Relaxed structures: Fm-3m La(110) on Pnma NdRhO3(100)

2 cells of La(110) on 1 of NdRhO3(100), with [001] along [001]; the film is strained by +4.5% and +1.7% in the plane and −3.3% along its normal. The learned potential PET-MAD placed the film on the substrate, for up to three pairs of terminations. DFT then relaxed up to 6 Å on each side of the interface, with the rest of the substrate held and the rest of the film rigid, and the same atoms of each slab alone.

The interface (La14Nd16O48Rh16), relaxed in r2SCAN+rVV10:
94
Lattice="5.3421 0 0 0 7.7688 0 0 0 48" pbc="T T F"
O 4.397 0.103 6.629
O 0.737 3.733 6.6
Nd 5.318 5.808 7.288
O 2.444 1.857 7.381
O 3.002 5.692 7.749
Rh 2.333 3.689 7.849
Rh 2.789 7.741 7.775
Nd 5.215 1.9 7.856
O 0.981 7.432 8.822
O 0.996 4.467 9.06
O 3.762 3.406 9.405
O 3.641 0.295 9.573
Nd 2.575 5.853 10.235
O 0.562 1.937 10.287
Rh 0.026 0.008 10.618
Rh 0.01 3.849 10.664
O 4.814 5.814 10.834
Nd 2.803 1.961 11.059
O 1.685 4.293 11.826
O 1.685 7.36 11.826
O 4.356 0.408 12.454
O 4.356 3.476 12.454
Nd 0.135 5.827 13.149
O 2.085 1.942 13.401
Rh 2.671 0 13.596
Rh 2.671 3.884 13.596
O 3.257 5.827 13.79
Nd 5.208 1.942 14.042
O 0.986 4.293 14.737
O 0.986 7.36 14.737
O 3.657 0.408 15.365
O 3.657 3.476 15.365
Nd 2.537 5.827 16.061
O 0.586 1.942 16.313
Rh 0 0 16.507
Rh 0 3.884 16.507
O 4.756 5.827 16.701
Nd 2.806 1.942 16.953
O 1.685 4.293 17.649
O 1.685 7.36 17.649
O 4.356 0.408 18.277
O 4.356 3.476 18.277
Nd 0.135 5.827 18.972
O 2.085 1.942 19.224
Rh 2.671 0 19.418
Rh 2.671 3.884 19.418
O 3.257 5.827 19.613
Nd 5.208 1.942 19.864
O 0.986 4.293 20.56
O 0.986 7.36 20.56
O 3.657 0.408 21.188
O 3.657 3.476 21.188
Nd 2.537 5.827 21.884
O 0.586 1.942 22.136
Rh 0 0 22.33
Rh 0 3.884 22.33
O 4.756 5.827 22.524
Nd 2.806 1.942 22.776
O 1.685 4.293 23.472
O 1.685 7.36 23.472
O 4.367 0.422 24.108
O 4.366 3.458 24.107
Nd 0.099 5.813 24.79
O 2.037 1.927 25.099
Rh 2.637 3.876 25.227
Rh 2.649 7.747 25.227
O 3.217 5.812 25.501
Nd 5.163 1.95 25.746
O 0.992 4.237 26.37
O 1 7.388 26.367
O 3.568 3.504 27.012
O 3.571 0.369 27.079
Nd 2.275 5.818 27.626
O 0.367 1.923 28.198
Nd 2.631 1.984 28.362
Rh 5.206 3.911 28.524
Rh 5.064 7.745 28.468
O 4.412 5.818 28.551
O 1.207 7.528 29.988
La 5.271 1.923 30.588
La 5.109 5.75 30.664
O 2.826 2.033 30.836
La 2.434 7.765 32.068
La 2.502 3.61 32.533
La 5.219 5.63 34.437
La 5.273 1.807 34.489
La 2.554 3.75 36.247
La 2.554 7.634 36.247
La 5.236 1.809 38.103
La 5.236 5.693 38.103
La 2.563 3.734 39.825
La 2.563 7.619 39.825
La 5.222 1.8 41.424
La 5.222 5.684 41.424

The strained slab of Fm-3m La(110) alone (La14), relaxed in r2SCAN+rVV10:
14
Lattice="5.3421 0 0 0 7.7688 0 0 0 24" pbc="T T F"
La 5.203 1.616 6.595
La 5.204 5.503 6.593
La 2.544 3.534 8.36
La 2.545 7.418 8.358
La 5.199 1.671 10.102
La 5.2 5.555 10.101
La 2.532 3.769 11.996
La 2.532 7.654 11.996
La 5.214 1.829 13.853
La 5.214 5.713 13.853
La 2.541 3.754 15.575
La 2.541 7.638 15.575
La 5.2 1.819 17.174
La 5.2 5.704 17.174

The interface (La14Nd16O48Rh16), relaxed in r2SCAN+rVV10:
94
Lattice="5.3421 0 0 0 7.7688 0 0 0 48" pbc="T T F"
O 4.452 0.139 6.94
O 4.451 3.74 6.942
Nd 0.065 5.823 7.521
O 2.324 1.937 7.763
Rh 2.846 0.076 8.057
Rh 2.843 3.796 8.057
O 3.183 5.822 8.095
Nd 5.3 1.939 8.199
O 1.024 4.241 9.132
O 1.027 7.4 9.133
O 3.646 0.324 9.87
O 3.644 3.563 9.873
Nd 2.526 5.825 10.481
O 0.54 1.94 10.6
Rh 0.02 0.004 10.898
Rh 0.021 3.874 10.9
O 4.812 5.824 11.09
Nd 2.769 1.942 11.374
O 1.685 4.293 12.103
O 1.685 7.36 12.103
O 4.356 0.408 12.731
O 4.356 3.476 12.731
Nd 0.135 5.827 13.427
O 2.085 1.942 13.679
Rh 2.671 0 13.873
Rh 2.671 3.884 13.873
O 3.257 5.827 14.067
Nd 5.208 1.942 14.319
O 0.986 4.293 15.015
O 0.986 7.36 15.015
O 3.657 0.408 15.643
O 3.657 3.476 15.643
Nd 2.537 5.827 16.338
O 0.586 1.942 16.59
Rh 0 0 16.785
Rh 0 3.884 16.785
O 4.756 5.827 16.979
Nd 2.806 1.942 17.231
O 1.685 4.293 17.926
O 1.685 7.36 17.926
O 4.356 0.408 18.554
O 4.356 3.476 18.554
Nd 0.135 5.827 19.25
O 2.085 1.942 19.502
Rh 2.671 0 19.696
Rh 2.671 3.884 19.696
O 3.257 5.827 19.89
Nd 5.208 1.942 20.142
O 0.986 4.293 20.838
O 0.986 7.36 20.838
O 3.657 0.408 21.465
O 3.657 3.476 21.465
Nd 2.537 5.827 22.161
O 0.586 1.942 22.413
Rh 0 0 22.607
Rh 0 3.884 22.607
O 4.756 5.827 22.802
Nd 2.806 1.942 23.053
O 1.685 4.293 23.749
O 1.685 7.36 23.749
O 4.363 0.414 24.382
O 4.363 3.468 24.382
Nd 0.088 5.825 25.064
O 2.047 1.941 25.381
Rh 2.639 3.907 25.501
Rh 2.639 7.743 25.501
O 3.209 5.825 25.812
Nd 5.164 1.938 25.99
O 0.987 4.247 26.641
O 0.986 7.403 26.637
O 3.536 0.346 27.343
O 3.54 3.528 27.339
Nd 2.219 5.827 27.957
O 0.265 1.934 28.418
Nd 2.564 1.942 28.588
Rh 5.035 3.891 28.698
Rh 5.031 7.745 28.7
O 4.329 5.819 28.886
O 1.385 4.03 29.982
O 1.379 7.586 29.986
La 0.041 1.918 30.88
La 5.319 5.796 30.918
La 2.607 0.044 32.06
La 2.629 3.809 32.066
La 5.161 3.577 34.327
La 5.102 7.529 34.336
La 2.479 1.621 35.875
La 2.479 5.505 35.875
La 5.161 3.564 37.731
La 5.161 7.449 37.731
La 2.487 1.605 39.453
La 2.487 5.489 39.453
La 5.147 3.555 41.052
La 5.147 7.439 41.052
